Relaxed structures from a DFT study of an ordered monolayer of the thiol C11H24OS (R-SH → RS* + ½ H2, R = 11-hydroxyundecyl) on bare TiN(100)

They can include metastable forms, forms that only their symmetry keeps from distorting, and reference structures, such as a clean host or a free molecule. Many lattices were held, and may come from another functional. Learned potentials proposed many of the starting structures, and made any amorphous part.

A slab (22 C, 46 H, 20 N, 2 O, 2 S and 20 Ti atoms), relaxed in rev-vdW-DF2 with the first 20 atoms held:
112
Lattice="5.7992 3.3138 0 -3.3138 5.7992 0 0 0 42" pbc="T T F"
N 0 0 1
Ti -0.414 2.071 1
N 1.657 2.485 1
Ti 3.728 2.9 1
N -0.828 4.142 1
Ti 1.243 4.556 1
N 3.314 4.971 1
Ti -1.243 6.213 1
N 0.828 6.628 1
Ti 2.9 7.042 1
Ti 0 0 3.112
N -0.414 2.071 3.112
Ti 1.657 2.485 3.112
N 3.728 2.9 3.112
Ti -0.828 4.142 3.112
N 1.243 4.557 3.112
Ti 3.314 4.971 3.112
N -1.243 6.213 3.112
Ti 0.828 6.628 3.112
N 2.9 7.042 3.112
N -0.002 0.002 5.237
Ti -0.396 2.097 5.231
Ti 3.703 2.916 5.229
Ti -1.216 6.198 5.22
Ti 2.883 7.018 5.219
N 1.665 2.481 5.277
N -0.83 4.136 5.27
Ti 1.245 4.554 5.267
N 3.321 4.977 5.276
N 0.824 6.631 5.269
Ti 5.792 3.315 7.216
N -0.35 2.038 7.307
N 3.764 2.963 7.293
N -1.276 6.152 7.263
N 2.833 7.069 7.26
Ti 1.709 2.485 7.388
Ti -0.821 4.102 7.394
Ti 3.32 5.023 7.379
Ti 0.78 6.612 7.386
N 1.244 4.555 7.47
S 3.954 6.527 9.543
S -0.487 7.231 9.547
H 4.64 3.005 9.844
H 0.044 1.85 10.236
C 3.877 2.567 10.518
C -0.614 2.586 10.733
H 0.939 4.1 10.66
H 3.257 3.401 10.886
H 1.774 6.746 11.264
C 0.227 3.679 11.397
H 4.608 5.358 11.502
H -0.423 4.518 11.707
H -2.803 5.583 11.679
C 1.248 7.629 11.668
H 1.579 2.242 12.287
H 0.482 7.25 12.371
C 2.243 8.526 12.402
C 0.97 3.108 12.611
H 2.621 4.52 12.68
H 5.032 3.622 12.789
H 3.521 6.963 13.189
H 0.222 2.695 13.318
C 1.856 4.102 13.365
H -1.134 5.853 13.595
C 2.957 7.84 13.563
H 1.248 4.966 13.695
H 3.123 2.579 14.237
C -1.898 5.473 14.303
H 2.208 7.437 14.275
H 0.848 0.565 14.637
C 2.543 3.459 14.575
H 4.241 4.799 14.677
H -0.638 3.946 15.175
H 1.766 3.058 15.257
C 3.463 4.397 15.357
C -1.209 4.835 15.504
H 0.512 6.153 15.575
H 2.887 5.276 15.704
H 4.711 2.842 16.207
H -1.98 4.453 16.204
C -0.277 5.783 16.259
H 0.057 1.718 16.635
C 4.139 3.725 16.556
H -0.841 6.679 16.582
H 0.908 4.206 17.128
H 3.364 3.328 17.241
C -0.727 1.346 17.326
C 0.361 5.107 17.469
H 4.509 5.559 17.645
H 2.134 6.344 17.662
H -0.446 4.73 18.129
H -2.853 5.58 18.242
C 1.305 5.978 18.299
H 1.735 1.927 18.449
C -0.054 0.712 18.549
H 0.776 6.872 18.676
H 2.403 4.29 19.086
C 0.961 1.661 19.194
H 4.977 3.728 19.288
H 0.457 2.606 19.469
C 1.86 5.172 19.472
H 3.651 6.337 19.852
H 1.016 4.787 20.075
H -1.281 5.868 20.198
C 1.667 1.087 20.42
C 2.785 5.92 20.406
O 2.841 1.82 20.808
H 2.248 6.749 20.902
H 2.62 2.752 21.014
H 0.957 1 21.268
O 3.242 4.946 21.378
H 3.732 5.405 22.083

A slab (22 C, 46 H, 20 N, 2 O, 2 S and 20 Ti atoms), relaxed in rev-vdW-DF2 with the first 20 atoms held:
112
Lattice="0 10.77 0 -4.1423 -0.8285 0 0 0 42" pbc="T T F"
Ti -2.071 -0.414 1
N 0 0 1
N -2.485 1.657 1
Ti -0.414 2.071 1
Ti -2.9 3.728 1
N -0.828 4.142 1
N -3.314 5.799 1
Ti -1.243 6.213 1
Ti -3.728 7.87 1
N -1.657 8.285 1
N -2.071 -0.414 3.112
Ti 0 0 3.112
Ti -2.485 1.657 3.112
N -0.414 2.071 3.112
N -2.9 3.728 3.112
Ti -0.828 4.142 3.112
Ti -3.314 5.799 3.112
N -1.243 6.214 3.112
N -3.728 7.87 3.112
Ti -1.657 8.285 3.112
Ti -2.066 -0.4 5.247
Ti -0.415 2.067 5.216
Ti -2.899 3.716 5.242
Ti -1.255 6.215 5.228
Ti -3.711 7.866 5.222
N -4.135 9.94 5.247
N -2.487 1.655 5.252
N -0.832 4.141 5.253
N -3.323 5.793 5.268
N -1.643 8.289 5.27
Ti -4.133 -0.817 7.253
N -0.424 2.057 7.295
Ti -0.831 4.126 7.263
N -1.29 6.16 7.281
N -3.677 7.92 7.276
N -2.905 3.746 7.36
Ti -3.337 5.816 7.37
Ti -1.622 8.271 7.371
N -2.053 10.351 7.392
Ti -2.484 1.658 7.458
S -0.303 7.594 9.534
H -3.659 -0.316 9.776
S -2.732 1.947 9.802
H -1.473 5.497 9.824
C -1.072 6.263 10.519
C -3.313 0.388 10.564
H -1.44 10.103 10.819
H -3.359 4.417 10.938
H -1.942 6.696 11.041
H -0.065 1.485 11.148
C -2.266 -0.284 11.445
C -0.086 5.632 11.496
H -1.104 3.728 11.602
H -3.269 8.574 11.623
H -1.829 0.48 12.116
H -3.849 5.582 12.183
C -0.707 4.49 12.301
C -2.85 9.353 12.29
H -3 2.613 12.67
H -0.983 8.32 12.655
H -1.574 4.868 12.875
H -3.7 9.744 12.879
C -1.829 8.727 13.24
C -3.853 3.003 13.255
H -0.75 1.943 13.427
H -2.856 6.844 13.488
H -3.431 3.772 13.931
H -1.397 9.521 13.881
C -0.315 2.709 14.098
C -2.416 7.633 14.128
H -2.616 0.797 14.447
H -0.565 6.575 14.494
H -1.162 3.108 14.687
H -3.258 8.049 14.712
C -3.453 1.215 15.038
C -1.405 6.994 15.079
H -0.361 0.166 15.259
H -2.451 5.119 15.311
H -3.003 1.987 15.692
H -0.962 7.779 15.723
C -4.058 0.115 15.91
C -2.004 5.898 15.959
H -0.162 4.823 16.314
H -2.219 9.806 16.271
H -0.756 1.362 16.496
H -2.843 6.317 16.546
C -3.054 -0.537 16.859
C -0.997 5.244 16.904
H -2.059 3.378 17.126
H -4.12 8.371 17.1
H -2.605 0.241 17.505
H -0.552 6.018 17.557
C -3.661 9.146 17.743
C -1.603 4.148 17.778
H -3.902 2.23 18.113
H -1.817 8.06 18.087
H -0.341 10.409 18.339
H -2.428 4.575 18.375
C -0.588 3.484 18.709
C -2.646 8.489 18.679
H -1.676 1.622 18.895
H -3.73 6.626 18.878
H -2.204 9.254 19.343
H -0.145 4.245 19.378
C -1.196 2.378 19.547
C -3.253 7.387 19.525
H -1.984 2.775 20.214
H -4.043 7.789 20.188
O -0.146 1.761 20.325
O -2.204 6.779 20.31
H -0.554 1.062 20.868
H -2.611 6.081 20.855

A slab (22 C, 46 H, 20 N, 2 O, 2 S and 20 Ti atoms), relaxed in rev-vdW-DF2 with the first 20 atoms held:
112
Lattice="0 10.77 0 -4.1423 -0.8285 0 0 0 42" pbc="T T F"
Ti -2.071 -0.414 1
N 0 0 1
N -2.485 1.657 1
Ti -0.414 2.071 1
Ti -2.9 3.728 1
N -0.828 4.142 1
N -3.314 5.799 1
Ti -1.243 6.213 1
Ti -3.728 7.87 1
N -1.657 8.285 1
N -2.071 -0.414 3.112
Ti 0 0 3.112
Ti -2.485 1.657 3.112
N -0.414 2.071 3.112
N -2.9 3.728 3.112
Ti -0.828 4.142 3.112
Ti -3.314 5.799 3.112
N -1.243 6.214 3.112
N -3.728 7.87 3.112
Ti -1.657 8.285 3.112
N -2.478 1.66 5.25
Ti -0.409 2.086 5.243
Ti -2.894 3.731 5.222
N -3.32 5.799 5.248
Ti -1.245 6.194 5.248
Ti -3.743 7.872 5.224
Ti -2.059 10.354 5.216
N -4.132 -0.823 5.258
N -0.824 4.143 5.256
N -1.67 8.278 5.273
N -2.018 -0.366 7.262
Ti -2.471 1.665 7.258
N -2.888 3.737 7.307
Ti -3.326 5.79 7.258
N -3.774 7.82 7.287
N -0.401 2.057 7.375
N -1.263 6.22 7.382
Ti -1.698 8.305 7.355
Ti -4.122 9.92 7.368
Ti -0.818 4.136 7.476
S -3.124 9.135 9.558
H -1.714 0.324 9.709
H -3.246 5.115 9.733
S -0.592 4.036 9.848
H -0.789 6.44 10.158
C -2.537 -0.085 10.331
H -3.372 0.638 10.296
C -4.14 4.865 10.353
H -1.011 1.669 11.742
H -2.52 6.679 11.736
C -2.049 -0.236 11.769
C -3.725 4.871 11.823
H -1.143 9.9 11.786
H -2.873 4.178 11.949
H -0.059 7.781 12.191
H -2.68 1.757 12.295
C -3.349 6.262 12.34
C -1.76 1.144 12.365
H -0.416 5.296 12.428
H -2.818 10.016 12.37
C -1.287 1.117 13.816
H -0.349 3.068 13.764
C -2.955 6.245 13.819
H -1.824 8.093 13.811
H -0.339 0.546 13.891
H -2.075 5.586 13.958
H -3.526 8.286 14.248
H -2.032 3.083 14.306
H -2.023 0.569 14.436
C -1.082 2.519 14.388
H -3.774 5.784 14.408
C -2.645 7.629 14.39
C -0.618 2.522 15.844
H -3.829 3.647 15.813
H -3.807 1.134 15.927
C -2.27 7.604 15.873
H -1.16 9.462 15.879
H -1.38 6.96 16.017
H -1.379 4.488 16.327
H -2.87 9.64 16.286
C -0.43 3.924 16.422
H -3.088 7.128 16.449
C -1.986 8.992 16.448
H -1.35 1.965 16.461
H -3.133 5.007 17.849
H -0.508 0.06 17.899
C -4.129 3.09 17.884
C -1.633 8.988 17.936
H -3.195 2.501 17.981
H -0.751 8.339 18.102
H -2.216 0.266 18.294
H -0.684 5.91 18.348
H -0.744 3.389 18.494
C -3.899 4.487 18.458
H -2.461 8.532 18.513
C -1.339 10.386 18.481
H -2.406 6.369 19.807
H -3.926 0.604 19.896
C -3.46 4.48 19.924
H -2.548 3.866 20.042
C -0.991 10.408 19.969
H -0.126 9.75 20.168
H -1.507 1.722 20.267
C -3.165 5.883 20.446
H -4.079 6.507 20.408
C -0.653 1.037 20.458
H -0.103 4.846 20.553
H -1.831 10.014 20.571
O -2.607 5.886 21.769
O -0.364 0.973 21.861
H -4.001 0.936 22.118
H -3.334 5.737 22.402

A slab (11 C, 23 H, 12 N, 1 O, 1 S and 12 Ti atoms), relaxed in rev-vdW-DF2 with the first 12 atoms held:
60
Lattice="-3.3138 5.7992 0 -4.1423 -0.8285 0 0 0 42" pbc="T T F"
Ti -2.071 -0.414 1
N 0 0 1
Ti -4.557 1.243 1
N -2.485 1.657 1
N -4.971 3.314 1
Ti -2.9 3.728 1
N -2.071 -0.414 3.112
Ti 0 0 3.112
N -4.557 1.243 3.112
Ti -2.485 1.657 3.112
Ti -4.971 3.314 3.112
N -2.9 3.728 3.112
Ti -2.064 -0.398 5.221
Ti -4.565 1.223 5.226
N -2.496 1.659 5.273
N -4.971 3.313 5.253
Ti -2.901 3.731 5.257
N -7.447 4.969 5.263
N -4.613 1.27 7.287
Ti -4.97 3.318 7.256
N -5.325 5.361 7.277
Ti -4.127 -0.805 7.369
Ti -2.513 1.632 7.371
N -2.901 3.728 7.427
S -3.494 0.413 9.556
H -4.822 4.855 9.733
H -2.602 4.17 10.368
C -5.601 5.177 10.451
C -6.239 3.968 11.129
H -1.774 0.023 11.185
H -4.452 2.743 11.18
H -7.028 4.309 11.823
H -2.241 2.132 11.889
C -5.215 3.12 11.887
C -1.701 2.764 12.62
H -4.677 3.758 12.614
H -4.08 0.691 12.665
H -2.47 3.135 13.326
C -4.825 1.087 13.381
H -1.869 0.106 13.472
H -4.258 1.735 14.077
C -1.307 0.761 14.165
H -6.982 4.509 14.241
H -2.064 1.163 14.867
C -3.605 5.723 14.942
H -4.761 3.895 14.99
H -3.89 -0.259 15.657
C -4.226 4.552 15.702
H -2.413 3.38 15.782
H -4.996 4.931 16.399
H -4.324 1.874 16.452
C -3.201 3.725 16.479
H -1.975 1.359 17.217
C -3.808 2.515 17.189
H -2.695 4.379 17.213
C -2.772 1.677 17.914
H -4.576 2.845 17.911
O -3.428 0.518 18.475
H -2.287 2.265 18.717
H -2.747 -0.013 18.928

A slab (11 C, 23 H, 12 N, 1 O, 1 S and 12 Ti atoms), relaxed in rev-vdW-DF2 with the first 12 atoms held:
60
Lattice="-3.3138 5.7992 0 -4.1423 -0.8285 0 0 0 42" pbc="T T F"
Ti -2.071 -0.414 1
N 0 0 1
Ti -4.557 1.243 1
N -2.485 1.657 1
N -4.971 3.314 1
Ti -2.9 3.728 1
N -2.071 -0.414 3.112
Ti 0 0 3.112
N -4.557 1.243 3.112
Ti -2.485 1.657 3.112
Ti -4.971 3.314 3.112
N -2.9 3.728 3.112
Ti -2.06 -0.396 5.227
Ti -4.564 1.228 5.221
N -2.495 1.659 5.264
N -4.973 3.315 5.253
Ti -2.901 3.725 5.259
N -7.445 4.969 5.273
N -4.618 1.267 7.279
Ti -4.974 3.309 7.258
N -5.329 5.358 7.288
Ti -4.117 -0.803 7.371
Ti -2.501 1.635 7.37
N -2.899 3.728 7.429
S -3.132 0.42 9.556
H -5.12 1.775 9.733
C -4.337 1.457 10.45
H -3.197 3.294 10.357
C -3.7 2.67 11.122
H -4.846 0.814 11.188
H -5.486 3.895 11.175
H -2.908 2.332 11.814
C -4.722 3.519 11.88
H -3.554 5.335 11.878
H -5.258 2.882 12.609
C -4.092 4.704 12.611
H -2.543 0.147 12.658
H -3.322 4.334 13.316
C -1.796 -0.247 13.373
H -4.755 0.736 13.459
H -5.674 4.905 14.071
C -1.172 0.91 14.154
H -2.954 2.132 14.229
H -0.414 0.51 14.855
C -2.19 1.745 14.931
H -5.179 2.747 14.984
H -2.733 1.098 15.644
C -5.713 2.088 15.694
H -3.389 4.079 15.778
H -4.942 1.708 16.39
H -5.616 4.761 16.45
C -2.599 3.737 16.474
H -0.517 0.307 17.19
H -3.098 3.079 17.209
C -6.14 4.123 17.185
H -5.378 3.795 17.915
C -7.182 4.964 17.896
O -3.218 0.33 18.454
H -3.532 5.211 18.699
H -3.904 0.862 18.898

A slab (11 C, 23 H, 12 N, 1 O, 1 S and 12 Ti atoms), relaxed in rev-vdW-DF2 with the first 12 atoms held:
60
Lattice="-3.3138 5.7992 0 -4.1423 -0.8285 0 0 0 42" pbc="T T F"
Ti -2.071 -0.414 1
N 0 0 1
Ti -4.557 1.243 1
N -2.485 1.657 1
N -4.971 3.314 1
Ti -2.9 3.728 1
N -2.071 -0.414 3.112
Ti 0 0 3.112
N -4.557 1.243 3.112
Ti -2.485 1.657 3.112
Ti -4.971 3.314 3.112
N -2.9 3.728 3.112
Ti -2.916 3.742 5.227
Ti -5.372 5.375 5.221
N -4.135 -0.822 5.263
Ti -4.556 1.24 5.258
N -2.486 1.659 5.254
N -4.98 3.309 5.273
N -2.025 -0.369 7.278
Ti -2.483 1.655 7.256
N -2.942 3.683 7.288
N -4.557 1.243 7.429
Ti -5.006 3.328 7.372
Ti -7.435 4.955 7.371
S -6.384 4.076 9.559
H -1.765 0.296 9.735
H -4.121 0.945 10.383
C -2.355 -0.304 10.455
C -3.407 0.563 11.14
H -2.229 2.38 11.183
H -4.943 5.097 11.183
H -3.999 -0.058 11.837
C -2.787 1.741 11.893
H -4.558 2.973 11.892
H -2.042 1.361 12.62
C -3.82 2.596 12.625
H -2.66 4.415 12.669
H -4.39 1.961 13.33
C -3.202 3.769 13.385
H -4.986 4.993 13.466
H -2.434 3.386 14.085
H -3.873 -0.21 14.232
C -4.219 4.603 14.163
C -0.285 -0.032 14.935
H -4.768 3.948 14.866
H -2.058 1.207 14.993
H -6.988 4.552 15.647
C -1.305 0.81 15.701
H -4.229 1.764 15.772
H -1.864 0.163 16.403
C -4.818 1.142 16.472
H -2.426 3.244 16.457
H -4.094 0.734 17.203
C -1.699 2.851 17.19
H -4.593 3.794 17.22
H -2.278 2.247 17.912
C -5.206 3.192 17.916
O -6.258 4.01 18.479
H -4.533 2.835 18.718
H -5.833 4.76 18.934

A slab (22 C, 46 H, 28 N, 2 O, 2 S and 28 Ti atoms), relaxed in rev-vdW-DF2 with the first 28 atoms held:
128
Lattice="-5.7992 7.4561 0 -5.7992 -3.3138 0 0 0 42" pbc="T T F"
Ti -6.214 -1.243 1
N -4.142 -0.829 1
Ti -2.071 -0.414 1
N 0 0 1
N -6.628 0.828 1
Ti -4.557 1.243 1
N -2.485 1.657 1
N -9.113 2.485 1
Ti -7.042 2.9 1
N -4.971 3.314 1
Ti -2.9 3.728 1
Ti -9.527 4.556 1
N -7.456 4.971 1
Ti -5.385 5.385 1
N -6.214 -1.243 3.112
Ti -4.142 -0.829 3.112
N -2.071 -0.414 3.112
Ti 0 0 3.112
Ti -6.628 0.828 3.112
N -4.557 1.243 3.112
Ti -2.485 1.657 3.112
Ti -9.113 2.485 3.112
N -7.042 2.9 3.112
Ti -4.971 3.314 3.112
N -2.9 3.728 3.112
N -9.527 4.557 3.112
Ti -7.456 4.971 3.112
N -5.385 5.385 3.112
Ti -6.242 -1.269 5.233
N -4.151 -0.834 5.248
Ti -2.059 -0.415 5.228
N -6.628 0.83 5.24
Ti -4.542 1.245 5.205
N -9.104 2.492 5.247
Ti -7.017 2.93 5.243
Ti -2.911 3.725 5.209
Ti -9.529 4.556 5.24
Ti -5.392 5.383 5.239
N -2.49 1.658 5.257
N -4.964 3.312 5.268
N -7.456 4.978 5.284
N -5.797 7.448 5.272
Ti -4.165 -0.857 7.24
Ti -6.635 0.832 7.23
Ti -9.099 2.515 7.241
N -2.134 -0.386 7.28
N -8.662 0.467 7.269
N -4.597 1.193 7.262
N -5.321 5.349 7.297
N -6.233 -1.246 7.412
Ti -0.042 0 7.388
Ti -2.517 1.664 7.366
N -7.02 2.905 7.428
Ti -4.925 3.284 7.357
N -9.528 4.558 7.418
Ti -7.408 4.989 7.388
S -3.674 2.219 9.556
S -6.716 6.432 9.572
H -4.551 5.382 9.717
H -8.188 0.929 9.811
H -6.486 -0.899 10.083
H -10.114 4.536 10.388
C -8.394 0.058 10.467
C -5.217 5.881 10.451
C -7.077 -0.548 10.951
H -8.29 2.956 10.97
H -6.078 1.365 11.132
C -10.3 3.735 11.13
H -5.499 5.111 11.189
H -3.173 3.754 11.325
H -4.294 -0.352 11.457
H -1.484 1.865 11.556
C -6.275 0.475 11.761
C -8.978 3.306 11.765
H -10.967 4.174 11.896
H -8.073 5.267 11.912
C -4.942 -0.044 12.3
H -9.154 2.434 12.424
H -6.317 3.506 12.4
H -4.038 1.901 12.506
H -6.895 0.831 12.608
C -8.28 4.4 12.568
H -5.115 -0.952 12.911
H -2.222 0.194 12.912
C -4.215 1.009 13.137
C -6.979 3.9 13.196
H -6.027 5.836 13.349
H -8.958 4.77 13.362
C -2.887 0.537 13.73
H -4.25 4.113 13.821
H -1.979 2.495 13.909
H -7.198 3.033 13.851
H -4.88 1.35 13.956
C -6.238 4.963 13.998
H -5.988 -2.534 14.384
H -3.061 -0.352 14.365
C -2.178 1.616 14.552
C -4.932 4.469 14.62
H -9.861 3.117 14.791
H -6.895 5.347 14.802
C -6.667 -2.174 15.182
H -2.859 1.979 15.347
H -5.136 3.591 15.261
H -5.774 -0.209 15.359
H -8.037 1.429 15.358
C -10.051 2.241 15.443
H -3.964 -1.926 15.759
H -1.067 0.261 15.824
C -5.951 -1.094 15.999
C -8.739 1.834 16.113
H -7.951 3.839 16.068
H -4.956 5.895 16.224
C -4.62 -1.581 16.579
H -3.73 0.385 16.731
H -6.615 -0.75 16.817
H -8.933 1.02 16.838
H -6.055 2.343 16.843
C -8.114 3.038 16.814
H -4.79 -2.456 17.23
C -3.892 -0.507 17.366
C -6.798 2.795 17.529
H -8.837 3.442 17.547
O -2.616 -1.033 17.807
O -6.233 4.025 18.016
H -6.951 4.691 18.032
H -4.495 -0.195 18.241
H -2.164 -0.338 18.32
H -6.94 2.089 18.373

A slab (22 C, 46 H, 28 N, 2 O, 2 S and 28 Ti atoms), relaxed in rev-vdW-DF2 with the first 28 atoms held:
128
Lattice="-5.7992 7.4561 0 -5.7992 -3.3138 0 0 0 42" pbc="T T F"
Ti -6.214 -1.243 1
N -4.142 -0.829 1
Ti -2.071 -0.414 1
N 0 0 1
N -6.628 0.828 1
Ti -4.557 1.243 1
N -2.485 1.657 1
N -9.113 2.485 1
Ti -7.042 2.9 1
N -4.971 3.314 1
Ti -2.9 3.728 1
Ti -9.527 4.556 1
N -7.456 4.971 1
Ti -5.385 5.385 1
N -6.214 -1.243 3.112
Ti -4.142 -0.829 3.112
N -2.071 -0.414 3.112
Ti 0 0 3.112
Ti -6.628 0.828 3.112
N -4.557 1.243 3.112
Ti -2.485 1.657 3.112
Ti -9.113 2.485 3.112
N -7.042 2.9 3.112
Ti -4.971 3.314 3.112
N -2.9 3.728 3.112
N -9.527 4.557 3.112
Ti -7.456 4.971 3.112
N -5.385 5.385 3.112
Ti -6.234 -1.253 5.218
Ti -2.074 -0.407 5.239
N -6.628 0.829 5.248
Ti -4.533 1.244 5.225
N -9.117 2.482 5.242
Ti -7.041 2.916 5.219
Ti -2.907 3.707 5.227
Ti -9.493 4.568 5.235
Ti -5.412 5.381 5.234
N -4.148 -0.83 5.251
N -2.485 1.654 5.257
N -4.973 3.314 5.261
N -11.589 4.144 5.252
N -7.455 4.975 5.261
Ti -5.804 -3.303 7.248
Ti -6.633 0.809 7.237
Ti -9.11 2.495 7.248
N -6.197 -1.244 7.341
Ti -4.131 -0.825 7.26
N -8.7 0.433 7.339
N -4.586 1.228 7.33
N -7.042 2.868 7.306
Ti -4.977 3.307 7.281
N -2.07 -0.404 7.382
N -9.531 4.562 7.374
Ti -7.434 4.975 7.449
N -5.365 5.401 7.358
Ti -2.498 1.666 7.461
H -8.411 2.64 9.372
S -2.704 2.134 9.794
S -7.127 4.629 9.834
H -4.102 -0.798 9.854
H -9.425 3.913 10.135
C -8.44 3.415 10.181
H -1.897 -0.038 10.548
C -4.04 -0.196 10.793
H -4.924 0.469 10.8
C -2.744 0.616 10.813
H -3.871 4.452 10.781
H -5.44 -2.662 11.271
H -7.354 2.042 11.441
C -8.284 2.64 11.483
C -9.492 1.73 11.699
H -2.574 0.971 11.843
H -4.601 5.658 11.844
H -3.169 -1.789 11.96
C -4.065 -1.142 12
H -4.872 2.565 12.112
C -5.316 -2.003 12.154
H -6.214 -1.354 12.17
H -8.165 3.346 12.327
H -8.421 0.152 12.709
H -6.621 6.374 12.749
H -3.95 -0.525 12.913
C -3.532 4.078 12.867
C -4.741 3.161 13.036
H -5.657 3.776 13.126
C -5.258 -2.854 13.428
H -10.142 3.981 13.405
H -5.994 0.715 13.524
C -6.47 7.011 13.643
H -1.585 0.176 13.729
H -9.161 1.328 13.805
H -3.723 1.607 14.149
C -4.632 2.236 14.247
H -7.692 4.579 14.178
H -5.14 -2.184 14.302
C -5.854 1.34 14.429
H -6.761 1.97 14.498
H -5.442 5.499 14.806
H -7.154 -1.048 14.92
C -6.355 6.121 14.882
C -7.57 5.216 15.075
H -8.487 5.836 15.128
H -4.479 2.844 15.161
H -8.757 2.761 15.51
H -4.867 -0.202 15.585
C -5.772 0.436 15.658
C -7.003 -0.449 15.839
H -6.224 6.753 15.782
H -7.905 0.183 15.94
H -2.554 0.548 16.241
H -6.563 3.726 16.282
C -7.494 4.325 16.317
C -8.698 3.386 16.42
H -9.63 3.983 16.446
H -5.628 1.06 16.563
H -6.014 -2.042 16.932
C -6.898 -1.385 17.043
C -2.335 1.065 17.197
H -7.429 4.963 17.219
H -3.207 1.7 17.446
H -7.712 1.896 17.647
C -8.658 2.462 17.63
O -3.894 4.777 17.601
H -4.758 5.23 17.591
H -6.746 -0.802 17.97
O -2.093 0.098 18.239
H -2.938 -0.334 18.459
H -8.708 3.048 18.569

A slab (22 C, 46 H, 28 N, 2 O, 2 S and 28 Ti atoms), relaxed in rev-vdW-DF2 with the first 28 atoms held:
128
Lattice="-5.7992 7.4561 0 -5.7992 -3.3138 0 0 0 42" pbc="T T F"
Ti -6.214 -1.243 1
N -4.142 -0.829 1
Ti -2.071 -0.414 1
N 0 0 1
N -6.628 0.828 1
Ti -4.557 1.243 1
N -2.485 1.657 1
N -9.113 2.485 1
Ti -7.042 2.9 1
N -4.971 3.314 1
Ti -2.9 3.728 1
Ti -9.527 4.556 1
N -7.456 4.971 1
Ti -5.385 5.385 1
N -6.214 -1.243 3.112
Ti -4.142 -0.829 3.112
N -2.071 -0.414 3.112
Ti 0 0 3.112
Ti -6.628 0.828 3.112
N -4.557 1.243 3.112
Ti -2.485 1.657 3.112
Ti -9.113 2.485 3.112
N -7.042 2.9 3.112
Ti -4.971 3.314 3.112
N -2.9 3.728 3.112
N -9.527 4.557 3.112
Ti -7.456 4.971 3.112
N -5.385 5.385 3.112
Ti -6.216 -1.248 5.223
Ti -2.061 -0.42 5.213
Ti -8.656 0.427 5.229
Ti -4.6 1.23 5.23
N -2.498 1.654 5.244
Ti -7.04 2.905 5.227
N -4.959 3.318 5.242
Ti -5.391 5.391 5.221
N -4.143 -0.832 5.25
N -6.627 0.829 5.26
N -9.112 2.487 5.253
Ti -9.529 4.553 5.251
N -7.456 4.973 5.272
N -5.798 7.453 5.27
Ti -2.485 1.659 7.235
Ti -4.968 3.312 7.232
N -6.222 -1.273 7.339
Ti -4.172 -0.843 7.253
N -2.129 -0.381 7.263
Ti -9.087 2.498 7.261
N -5.328 5.349 7.285
N -4.557 1.238 7.365
N -7.029 2.932 7.351
N -2.904 3.722 7.372
N -9.528 4.557 7.424
Ti -7.445 5.01 7.372
Ti -5.813 7.421 7.379
Ti -6.634 0.826 7.481
S -6.796 6.377 9.541
H -4.694 2.06 9.702
S -6.779 0.809 9.864
H -5.096 4.701 9.957
H -9.561 3.452 10.148
C -5.263 1.595 10.529
C -5.515 5.546 10.54
H -4.075 -0.222 10.628
H -2.456 1.618 10.959
C -10.187 3.146 11.013
H -5.582 2.406 11.202
C -4.359 0.624 11.284
H -10.609 4.082 11.425
H -6.036 5.109 11.409
H -7.488 3.449 11.566
H -8.995 1.463 11.655
C -3.103 1.324 11.807
H -4.93 0.183 12.124
C -9.322 2.441 12.059
H -2.008 -0.475 12.291
H -3.392 2.271 12.306
H -6.193 -1.876 12.436
C -8.081 3.226 12.473
C -2.297 0.474 12.785
H -8.373 4.206 12.901
H -6.936 1.482 13.027
H -9.938 2.225 12.953
H -5.36 3.47 13.05
C -1.045 1.186 13.296
C -7.224 2.453 13.477
H -2.937 0.194 13.646
H -7.131 -1.159 13.75
H -5.775 6.849 13.85
C -5.97 3.196 13.932
H -4.143 -2.001 14.02
C -6.065 -2.957 14.313
H -4.835 1.424 14.449
H -7.84 2.203 14.362
H -3.222 3.335 14.404
H -6.26 4.157 14.404
C -4.813 -2.27 14.86
C -5.103 2.397 14.906
H -0.933 0.093 15.157
H -5.09 -1.314 15.346
C -3.835 3.145 15.305
H -9.61 3.343 15.343
H -7.914 5.205 15.594
H -4.115 4.145 15.692
H -5.686 2.153 15.812
C -9.862 4.296 15.849
H -6.963 0.191 15.857
H -2.643 1.458 15.976
C -2.982 2.438 16.361
C -8.578 4.898 16.425
C -7.588 -0.004 16.746
H -7.703 2.964 16.742
H -10.54 4.02 16.681
H -3.015 -1.635 16.989
H -5.831 4.584 16.99
H -7.969 0.973 17.091
H -3.602 2.232 17.252
C -7.855 3.892 17.323
H -6.247 -1.521 17.533
C -6.709 -0.565 17.844
C -6.499 4.347 17.845
O -5.677 0.42 18.105
H -8.498 3.622 18.182
H -5.943 2.491 18.323
H -6.602 5.271 18.441
O -5.889 3.39 18.718
H -7.304 -0.745 18.759
H -5.121 0.109 18.842
